Relaxed crystal structures

Tl2SnF6 (P-3m1), relaxed in PBE:
{"group": "P-3m1", "cell": {"a": 6.187, "c": 5.001}, "sites": [["Sn", "1a", 0, 0, 0], ["Tl", "2d", "1/3", "2/3", 0.6904], ["F", "6i", 0.1558, 0.8442, 0.2222]]}

PbSnF4 (P4/nmm), relaxed in PBE:
{"group": "P4/nmm", "origin": 2, "cell": {"a": 4.395, "c": 11.215}, "sites": [["Pb", "2c", 0.25, 0.25, 0.1148], ["Sn", "2c", 0.75, 0.75, 0.3468], ["F", "2a", 0.75, 0.25, 0], ["F", "2c", 0.75, 0.75, 0.159], ["F", "4f", 0.75, 0.25, 0.2905]]}

Pb3SnO2F4 (P21/m), relaxed in PBE:
{"group": "P2_1/m", "cell": {"a": 8.274, "b": 8.41, "c": 5.794, "beta": 93.59}, "sites": [["Sn", "2e", 0.4592, 0.25, 0.0944], ["Pb", "2e", 0.0271, 0.25, 0.0377], ["Pb", "4f", 0.259, 0.0268, 0.5607], ["O", "2e", 0.2616, 0.25, 0.3346], ["O", "2e", 0.2616, 0.25, 0.8458], ["F", "4f", 0.4493, -0.0258, 0.2467], ["F", "4f", 0.0289, -0.036, 0.2529]]}

Tl3SnF5 (I4cm), relaxed in PBE:
{"group": "I4cm", "cell": {"a": 8.513, "c": 11.946}, "sites": [["Sn", "4b", 0.5, 0, 0.252], ["Tl", "4a", 0, 0, 0.2359], ["Tl", "8c", 0.203, 0.703, 0.5117], ["F", "4a", 0, 0, 0.0349], ["F", "8c", 0.1099, 0.6099, 0.1164], ["F", "8c", 0.182, 0.682, 0.7246]]}

Rb3SnF5 (I4cm), relaxed in PBE:
{"group": "I4cm", "cell": {"a": 8.558, "c": 11.447}, "sites": [["Sn", "4b", 0.5, 0, 0.252], ["Rb", "4a", 0, 0, 0.2291], ["Rb", "8c", 0.2036, 0.7036, 0.4942], ["F", "4a", 0, 0, -0.0216], ["F", "8c", 0.1086, 0.6086, 0.1129], ["F", "8c", 0.185, 0.685, 0.7467]]}

Hg2SnF6 (C2/m), relaxed in PBE:
{"group": "C2/m", "cell": {"a": 9.32, "b": 8.18, "c": 6.495, "beta": 131.58}, "sites": [["Hg", "4i", 0.4361, 0, 0.1244], ["Sn", "2a", 0, 0, 0], ["F", "4i", 0.2978, 0, 0.305], ["F", "8j", 0.0278, 0.1688, 0.8107]]}

Pb2SnF6 (Imm2), relaxed in PBE:
{"group": "Imm2", "cell": {"a": 4.226, "b": 12.717, "c": 6.002}, "sites": [["Sn", "2a", 0, 0, 0.06], ["Pb", "4d", 0, 0.3348, 0.0478], ["F", "2b", 0.5, 0, 0.2716], ["F", "2b", 0.5, 0, 0.774], ["F", "4d", 0, 0.1517, 0.2844], ["F", "4d", 0, 0.1772, 0.7814]]}

Pb2SnF6 (P-1), relaxed in PBE:
{"group": "P-1", "cell": {"a": 4.364, "b": 7.368, "c": 10.717, "alpha": 91.31, "beta": 90.37, "gamma": 90.41}, "sites": [["Sn", "2i", 0.2846, 0.2282, 0.0368], ["Pb", "2i", 0.7492, 0.4179, 0.3394], ["Pb", "2i", 0.2777, 0.8998, 0.3431], ["F", "2i", 0.7042, 0.3535, 0.0987], ["F", "2i", 0.6557, 0.0499, 0.8999], ["F", "2i", 0.2285, 0.2528, 0.244], ["F", "2i", 0.744, 0.7425, 0.2887], ["F", "2i", 0.723, 0.0936, 0.4253], ["F", "2i", 0.2488, 0.5695, 0.4187]]}

Pb2SnF6 (C2/m), relaxed in PBE:
{"group": "C2/m", "cell": {"a": 19.282, "b": 4.288, "c": 8.484, "beta": 103.07}, "sites": [["Pb", "4i", 0.1675, 0, 0.0717], ["Pb", "4i", 0.1745, 0, 0.5957], ["Sn", "4i", 0.4799, 0, 0.7376], ["F", "4i", 0.0683, 0, 0.2819], ["F", "4i", 0.1042, 0, 0.7912], ["F", "4i", 0.2485, 0, 0.3601], ["F", "4i", 0.2566, 0, 0.8889], ["F", "4i", 0.3996, 0, 0.512], ["F", "4i", 0.4116, 0, 0.9079]]}

Pb2SnF6 (Cmcm), relaxed in PBE:
{"group": "Cmcm", "cell": {"a": 6.058, "b": 18.613, "c": 6.027}, "sites": [["Sn", "4c", 0, 0.2782, 0.25], ["Pb", "4c", 0, 0.9203, 0.25], ["Pb", "4c", 0, 0.5803, 0.25], ["F", "16h", 0.2231, 0.3412, 0.0247], ["F", "8e", 0.2461, 0, 0]]}

Bi2SnO2F4 (Cmcm), relaxed in PBE:
{"group": "Cmcm", "cell": {"a": 5.743, "b": 18.529, "c": 5.736}, "sites": [["Bi", "4c", 0, 0.0668, 0.25], ["Bi", "4c", 0, 0.433, 0.25], ["Sn", "4c", 0, 0.7212, 0.25], ["O", "8e", 0.2488, 0, 0], ["F", "16h", 0.2318, 0.3444, 0.5171]]}
